Relaxed structures from a DFT study of As on P's site at the In core of the 90° Shockley partial in InP (F-43m)

They can include metastable forms and reference structures, such as a clean host or a free molecule. Learned potentials proposed many of the starting structures, and made any amorphous part.

The defect in the dipole's cell (AsIn288P287, charge -2), relaxed in r2SCAN:
576
Lattice="20.4103 -20.5032 0.021 22.9027 20.5032 -0.0398 0 0 16.707" pbc="T T T"
P 21.218 -17.527 0.033
In 23.611 -16.668 0.028
P 16.275 -14.106 0.034
P 23.505 -14.109 0.014
In 18.689 -13.249 0.028
P 11.419 -10.685 0.039
P 18.669 -10.683 0.016
In 13.842 -9.815 0.013
In 21.082 -9.829 0.007
P 21.128 -7.267 0
In 30.654 -6.496 -0.001
In 8.95 -6.374 0.031
In 16.33 -6.398 0.001
P 8.852 -3.818 0.03
In 3.961 -2.983 0.026
P 39.669 -0.436 -0.001
In 1.123 0.421 0.029
In 8.192 0.406 0.046
P 36.862 2.927 0.024
In 39.266 3.827 0.012
P 31.889 6.348 0.035
P 24.605 6.417 -0.016
P 17.446 6.455 -0.006
In 34.319 7.225 0.023
In 19.835 7.299 -0.015
In 27.03 7.256 -0.008
P 19.837 9.848 -0.003
P 27.055 9.82 -0.004
In 15.038 10.655 0.018
In 22.234 10.701 -0.01
In 29.475 10.675 0.015
P 29.44 13.24 -0.001
P 22.178 13.255 -0.006
In 17.353 14.106 0.014
In 24.581 14.105 -0.01
P 24.454 16.659 -0.016
In 19.59 17.523 0.004
P 37.629 -3.853 0.056
In 33.005 -3.065 0.14
P 3.55 -0.444 0.088
In 37.191 0.34 0.084
In 31.895 3.76 0.088
P 14.986 13.196 0.068
In 14.562 0.604 0.179
P 33.648 -0.704 0.516
In 12.057 0.624 1.397
P 12.748 -3.74 1.936
In 12.671 -6.316 2.035
P 29.983 -0.511 1.997
P 22.954 -0.428 2.04
In 25.408 0.434 1.962
P 25.719 2.985 2.043
P 11.433 3.053 2.005
In 28.185 3.801 2.044
In 6.757 3.897 2.04
In 13.797 3.95 2.038
In 9.07 7.285 2.027
P 17.62 -17.516 2.129
In 20.023 -16.66 2.123
P 19.913 -14.1 2.111
P 27.087 -14.06 2.068
In 15.024 -13.284 2.124
In 22.315 -13.249 2.102
P 15.035 -10.697 2.109
P 22.279 -10.69 2.093
P 29.453 -10.679 2.067
In 31.865 -9.885 2.075
In 10.216 -9.778 2.128
In 17.458 -9.829 2.105
In 24.677 -9.828 2.087
P 31.852 -7.354 2.069
P 17.512 -7.26 2.104
P 24.705 -7.274 2.079
P 10.228 -7.19 2.116
In 19.938 -6.405 2.091
In 27.105 -6.43 2.07
P 27.195 -3.877 2.059
P 5.221 -3.821 2.125
P 20.094 -3.844 2.09
In 22.521 -2.967 2.065
In 29.593 -3.043 2.055
In 15.27 -2.927 2.061
P 15.917 -0.441 2.099
In 18.287 0.43 2.087
In 40.864 0.429 2.076
P 4.397 2.973 2.089
P 18.514 2.988 2.071
In 35.577 3.654 2.139
In 20.906 3.862 2.068
P 35.514 6.283 2.1
P 21.007 6.419 2.074
P 28.251 6.376 2.07
P 13.846 6.482 2.072
In 30.689 7.219 2.13
In 16.248 7.282 2.081
In 23.409 7.283 2.073
P 16.242 9.824 2.099
P 23.435 9.841 2.08
P 30.706 9.807 2.102
In 18.629 10.692 2.084
In 25.847 10.696 2.082
P 18.571 13.239 2.088
P 25.808 13.257 2.083
In 20.959 14.101 2.083
In 28.224 14.122 2.088
P 20.829 16.649 2.075
In 23.214 17.51 2.071
P 22.87 20.058 2.07
In 34.217 -6.44 2.189
In 7.643 -2.921 2.155
In 36.483 -2.88 2.152
P 36.029 -0.4 2.196
In 4.799 0.427 2.153
P 33.055 2.835 2.208
P 34.15 -3.913 2.271
P 7.255 -0.379 2.269
In 32.396 0.314 2.424
As 12.313 -0.426 3.847
In 28.818 0.42 4.023
P 30.648 -4.066 4.12
In 26.081 -2.987 4.146
In 11.615 -2.95 4.102
P 26.427 -0.442 4.12
In 37.414 0.413 4.09
P 14.937 2.989 4.114
P 22.091 2.991 4.149
P 7.878 3.106 4.149
In 10.27 3.937 4.111
In 24.513 3.854 4.132
P 10.263 6.48 4.115
P 21.23 -17.521 4.211
In 23.628 -16.666 4.202
P 16.296 -14.088 4.207
P 23.511 -14.109 4.19
In 25.904 -13.252 4.175
In 18.708 -13.239 4.198
P 11.419 -10.692 4.209
P 18.68 -10.679 4.189
P 25.855 -10.7 4.171
In 28.253 -9.869 4.158
In 13.831 -9.778 4.186
In 21.091 -9.828 4.181
P 21.134 -7.27 4.174
P 28.247 -7.331 4.157
P 13.856 -7.191 4.162
In 30.661 -6.582 4.156
In 16.304 -6.368 4.186
In 23.538 -6.401 4.165
In 9.019 -6.261 4.207
P 37.7 -3.868 4.188
P 16.425 -3.802 4.188
P 23.673 -3.846 4.157
P 9.045 -3.658 4.216
In 3.935 -2.992 4.204
In 18.892 -2.962 4.169
P 3.554 -0.448 4.195
P 19.359 -0.431 4.219
P 39.833 -0.435 4.224
In 1.146 0.43 4.184
In 14.771 0.42 4.189
In 21.79 0.44 4.152
P 29.364 2.939 4.164
P 36.91 2.964 4.225
In 17.324 3.847 4.151
In 39.306 3.853 4.182
P 31.889 6.317 4.233
P 17.414 6.404 4.166
P 24.618 6.418 4.152
In 34.316 7.217 4.177
In 12.659 7.297 4.16
In 19.807 7.267 4.161
In 27.04 7.272 4.151
P 12.646 9.833 4.16
P 19.823 9.822 4.167
P 27.077 9.843 4.164
In 15.047 10.653 4.188
In 22.221 10.686 4.168
In 29.5 10.719 4.178
P 15.019 13.189 4.222
P 22.168 13.24 4.17
P 29.499 13.301 4.171
In 17.387 14.094 4.183
In 24.57 14.095 4.17
P 24.436 16.648 4.165
In 19.655 17.521 4.18
In 31.883 3.716 4.29
In 32.95 -3.105 4.377
In 8.36 0.589 4.407
P 32.286 -0.619 5.011
In 10.824 0.609 5.712
P 30.218 -0.632 5.893
P 29.455 -10.677 6.249
In 27.115 -6.441 6.247
P 27.204 -3.89 6.235
P 20.092 -3.847 6.248
In 29.608 -3.118 6.193
In 22.514 -2.974 6.244
P 36.245 -0.463 6.187
P 22.929 -0.435 6.246
In 25.331 0.464 6.22
P 18.49 2.983 6.244
P 25.691 3.007 6.234
P 11.435 3.055 6.185
In 20.895 3.848 6.234
In 13.83 3.863 6.22
In 28.138 3.856 6.215
P 13.841 6.418 6.229
P 21 6.409 6.247
In 9.072 7.28 6.215
In 23.406 7.27 6.24
P 17.631 -17.507 6.319
In 20.036 -16.652 6.306
P 19.916 -14.093 6.291
P 27.088 -14.065 6.278
In 15.074 -13.227 6.29
In 22.321 -13.246 6.28
P 15.052 -10.657 6.273
P 22.282 -10.686 6.271
In 31.859 -9.863 6.272
In 10.216 -9.779 6.293
In 17.476 -9.815 6.275
In 24.681 -9.824 6.256
P 17.523 -7.254 6.261
P 24.709 -7.27 6.253
P 31.852 -7.326 6.271
P 10.227 -7.19 6.293
In 34.243 -6.491 6.332
In 19.945 -6.403 6.26
In 12.668 -6.316 6.279
P 5.196 -3.852 6.285
P 12.738 -3.733 6.284
In 36.533 -3.011 6.274
In 7.605 -2.931 6.286
In 15.241 -2.911 6.296
P 6.992 -0.442 6.335
In 4.626 0.42 6.324
In 18.132 0.436 6.301
In 40.966 0.453 6.29
P 4.387 2.98 6.279
In 35.675 3.84 6.3
In 6.76 3.887 6.268
P 28.234 6.417 6.251
P 35.56 6.406 6.28
In 30.675 7.248 6.289
In 16.232 7.263 6.255
P 16.239 9.81 6.272
P 23.43 9.829 6.254
P 30.701 9.828 6.272
In 18.631 10.67 6.258
In 25.843 10.679 6.253
P 18.586 13.217 6.261
P 25.797 13.239 6.256
In 20.972 14.092 6.268
In 28.211 14.099 6.254
P 20.852 16.643 6.27
In 23.236 17.516 6.268
P 22.965 20.072 6.281
P 34.201 -3.951 6.41
P 15.675 -0.376 6.419
P 33.249 2.922 6.399
In 33.913 0.431 6.712
P 10.565 -0.443 8.064
In 29.117 0.434 8.102
P 26.621 -0.428 8.22
P 25.876 -10.649 8.346
In 28.281 -9.815 8.335
P 28.306 -7.263 8.336
P 13.892 -7.239 8.343
In 23.543 -6.397 8.341
In 30.71 -6.427 8.349
P 30.79 -3.866 8.322
P 16.474 -3.842 8.344
P 23.687 -3.836 8.329
In 18.918 -2.984 8.343
In 26.097 -2.956 8.307
In 11.267 -2.912 8.272
P 19.362 -0.451 8.34
In 21.76 0.449 8.317
In 37.374 0.391 8.265
P 7.938 2.98 8.334
P 22.072 2.997 8.33
P 29.397 2.976 8.276
P 15.009 3.107 8.33
In 10.295 3.904 8.284
In 17.383 3.908 8.336
In 24.492 3.869 8.32
P 10.257 6.449 8.3
P 24.599 6.425 8.337
P 17.443 6.451 8.342
In 12.66 7.254 8.316
In 19.834 7.294 8.339
In 27.023 7.265 8.343
P 12.651 9.794 8.322
P 27.051 9.826 8.349
In 22.236 10.693 8.348
P 21.235 -17.518 8.399
In 23.626 -16.655 8.387
P 16.283 -14.09 8.387
P 23.519 -14.095 8.37
In 18.701 -13.239 8.379
In 25.901 -13.198 8.35
P 11.414 -10.67 8.392
P 18.675 -10.675 8.368
In 13.841 -9.809 8.369
In 21.088 -9.823 8.359
P 21.133 -7.261 8.352
In 8.948 -6.374 8.383
In 16.328 -6.397 8.355
P 37.692 -3.915 8.367
P 8.849 -3.818 8.386
In 3.969 -2.987 8.392
P 39.777 -0.447 8.356
In 1.172 0.434 8.437
In 8.176 0.403 8.41
P 36.893 2.936 8.387
In 31.888 3.767 8.418
In 39.302 3.85 8.368
P 31.886 6.354 8.38
In 34.309 7.247 8.363
P 19.837 9.844 8.352
In 15.043 10.641 8.363
In 29.472 10.679 8.361
P 15.005 13.184 8.407
P 22.183 13.247 8.358
P 29.437 13.243 8.35
In 17.391 14.046 8.351
In 24.587 14.098 8.352
P 24.463 16.652 8.356
In 19.641 17.499 8.356
P 3.58 -0.446 8.467
In 14.545 0.596 8.543
In 33.202 -3.079 8.574
P 33.946 -0.613 9.191
In 12.061 0.596 9.825
P 35.971 -0.614 10.166
P 12.752 -3.723 10.292
P 29.996 -0.496 10.269
In 25.383 0.447 10.31
P 27.085 -14.06 10.424
P 22.284 -10.684 10.444
P 29.447 -10.68 10.421
In 31.86 -9.901 10.425
In 24.683 -9.821 10.437
P 31.842 -7.368 10.42
P 24.715 -7.266 10.427
In 19.937 -6.406 10.442
In 27.116 -6.42 10.417
In 12.67 -6.302 10.395
P 27.215 -3.864 10.394
P 20.088 -3.844 10.439
In 22.513 -2.966 10.411
In 29.615 -3.039 10.394
In 15.276 -2.927 10.413
P 22.94 -0.426 10.392
P 11.432 3.04 10.37
P 18.51 2.989 10.426
P 25.71 2.994 10.393
In 28.171 3.817 10.394
In 6.76 3.897 10.397
In 13.793 3.944 10.395
In 20.903 3.863 10.426
P 35.505 6.311 10.442
P 21.003 6.421 10.432
P 28.245 6.388 10.421
P 13.845 6.476 10.424
In 9.067 7.285 10.382
In 16.249 7.271 10.432
In 23.408 7.282 10.432
P 16.245 9.813 10.448
P 23.435 9.84 10.441
P 30.704 9.822 10.449
In 18.632 10.679 10.444
In 25.848 10.694 10.441
P 25.811 13.254 10.445
In 20.963 14.092 10.446
In 28.227 14.119 10.448
In 23.218 17.509 10.439
P 22.856 20.057 10.447
P 17.633 -17.509 10.489
In 20.038 -16.65 10.484
P 19.914 -14.094 10.466
In 15.026 -13.276 10.475
In 22.319 -13.243 10.455
P 15.034 -10.693 10.463
In 10.214 -9.766 10.483
In 17.459 -9.829 10.458
P 17.511 -7.26 10.456
P 10.229 -7.179 10.47
In 34.226 -6.544 10.545
P 5.227 -3.824 10.49
In 36.511 -3.124 10.471
In 7.648 -2.922 10.517
P 15.907 -0.441 10.464
In 4.802 0.43 10.531
In 18.278 0.431 10.452
In 40.856 0.442 10.468
P 4.4 2.976 10.45
In 35.545 3.705 10.454
In 30.679 7.239 10.469
P 18.574 13.229 10.458
P 20.831 16.644 10.452
P 7.248 -0.383 10.633
P 33.024 2.88 10.564
P 34.163 -4.014 10.696
In 32.311 0.402 10.872
P 12.332 -0.423 12.211
In 28.816 0.417 12.332
P 26.427 -0.441 12.449
P 23.504 -14.11 12.545
In 25.898 -13.255 12.53
P 18.671 -10.691 12.541
P 25.847 -10.704 12.524
In 28.244 -9.875 12.513
In 13.832 -9.775 12.542
In 21.084 -9.836 12.533
P 21.13 -7.276 12.524
P 28.235 -7.337 12.508
P 13.858 -7.187 12.516
In 30.652 -6.604 12.513
In 16.307 -6.368 12.541
In 23.534 -6.405 12.512
P 30.622 -4.087 12.463
P 16.429 -3.803 12.543
P 23.667 -3.849 12.497
In 18.895 -2.964 12.524
In 26.072 -2.987 12.477
In 11.646 -2.887 12.452
P 39.563 -0.437 12.474
In 14.726 0.403 12.544
In 21.795 0.439 12.513
In 37.068 0.406 12.474
P 29.353 2.939 12.503
P 14.929 2.976 12.469
P 22.092 2.991 12.505
P 36.846 2.963 12.53
P 7.882 3.105 12.505
In 17.317 3.84 12.508
In 39.281 3.826 12.523
In 10.272 3.937 12.47
In 24.515 3.853 12.492
P 17.409 6.398 12.523
P 24.62 6.417 12.51
P 10.26 6.477 12.468
In 34.311 7.228 12.536
In 12.657 7.288 12.512
In 19.802 7.266 12.521
In 27.044 7.271 12.513
P 12.642 9.822 12.511
P 19.819 9.822 12.534
P 27.083 9.842 12.522
In 15.051 10.616 12.546
In 22.218 10.685 12.529
In 29.505 10.725 12.535
P 22.165 13.24 12.537
P 29.511 13.307 12.527
In 24.568 14.093 12.53
P 24.433 16.647 12.531
In 19.611 17.525 12.528
P 21.231 -17.522 12.57
In 23.628 -16.664 12.56
P 16.273 -14.112 12.558
In 18.69 -13.255 12.552
P 11.419 -10.683 12.562
In 9.031 -6.243 12.564
P 37.665 -3.877 12.599
P 9.07 -3.636 12.572
In 3.934 -2.994 12.565
P 3.537 -0.451 12.56
P 19.364 -0.432 12.576
In 1.127 0.426 12.559
In 31.846 3.781 12.641
P 31.874 6.361 12.578
P 15.02 13.147 12.591
In 17.377 14.075 12.552
In 8.369 0.588 12.749
In 32.918 -3.146 12.763
P 32.2 -0.656 13.278
In 10.854 0.59 13.999
P 30.161 -0.669 14.211
In 29.554 -3.159 14.536
P 11.44 3.037 14.533
P 19.897 -14.11 14.643
P 27.081 -14.072 14.63
In 22.303 -13.259 14.634
In 15.065 -13.238 14.648
P 15.05 -10.666 14.624
P 22.268 -10.699 14.625
P 29.442 -10.688 14.602
In 31.85 -9.885 14.623
In 17.473 -9.821 14.629
In 24.666 -9.837 14.609
P 31.829 -7.356 14.626
P 17.524 -7.259 14.614
P 24.689 -7.284 14.604
P 10.232 -7.188 14.648
In 27.092 -6.459 14.598
In 19.947 -6.407 14.612
In 12.671 -6.305 14.629
P 5.205 -3.85 14.638
P 20.097 -3.851 14.601
P 27.153 -3.907 14.575
P 12.744 -3.719 14.632
In 22.522 -2.978 14.596
In 7.614 -2.924 14.635
P 36.051 -0.453 14.604
P 22.952 -0.44 14.597
In 40.777 0.421 14.591
In 25.363 0.451 14.579
P 4.386 2.978 14.632
P 18.491 2.982 14.598
P 25.697 2.998 14.589
In 20.898 3.846 14.59
In 28.145 3.838 14.58
In 6.758 3.882 14.621
In 13.829 3.864 14.572
P 13.839 6.418 14.584
P 21.002 6.408 14.603
P 28.24 6.403 14.608
P 35.553 6.392 14.626
In 9.064 7.274 14.566
In 16.232 7.259 14.614
In 23.409 7.267 14.597
P 16.237 9.806 14.64
P 23.433 9.827 14.61
P 30.703 9.832 14.63
In 18.622 10.684 14.621
In 25.846 10.678 14.609
P 18.566 13.235 14.642
P 25.802 13.238 14.611
In 20.952 14.109 14.62
In 28.216 14.099 14.608
P 20.814 16.663 14.622
In 23.203 17.524 14.614
P 22.831 20.073 14.596
P 17.595 -17.521 14.657
In 20.008 -16.671 14.652
In 10.221 -9.778 14.653
In 34.221 -6.529 14.687
In 36.44 -2.988 14.673
In 15.249 -2.913 14.655
P 7.001 -0.435 14.681
In 4.633 0.42 14.673
In 18.131 0.436 14.651
P 33.193 2.968 14.716
In 35.631 3.819 14.66
In 30.674 7.255 14.659
P 34.144 -4.009 14.773
P 15.673 -0.377 14.762
In 33.63 0.455 15.045
P 10.571 -0.448 16.361
In 29.179 0.397 16.493
In 11.271 -2.913 16.625
P 26.654 -0.442 16.579
P 29.41 2.951 16.636
In 10.295 3.907 16.625
P 10.257 6.45 16.648
In 25.886 -13.216 16.703
P 25.852 -10.672 16.7
In 28.256 -9.85 16.69
P 28.255 -7.309 16.69
P 13.894 -7.243 16.688
In 23.538 -6.402 16.698
P 30.655 -3.965 16.668
P 16.479 -3.843 16.702
P 23.685 -3.841 16.686
In 18.925 -2.986 16.697
In 26.097 -2.963 16.671
P 19.374 -0.453 16.684
In 21.777 0.442 16.667
P 7.94 2.982 16.686
P 22.078 2.992 16.682
P 15.016 3.116 16.682
In 17.389 3.914 16.691
In 24.5 3.86 16.677
In 12.66 7.257 16.671
P 12.649 9.795 16.678
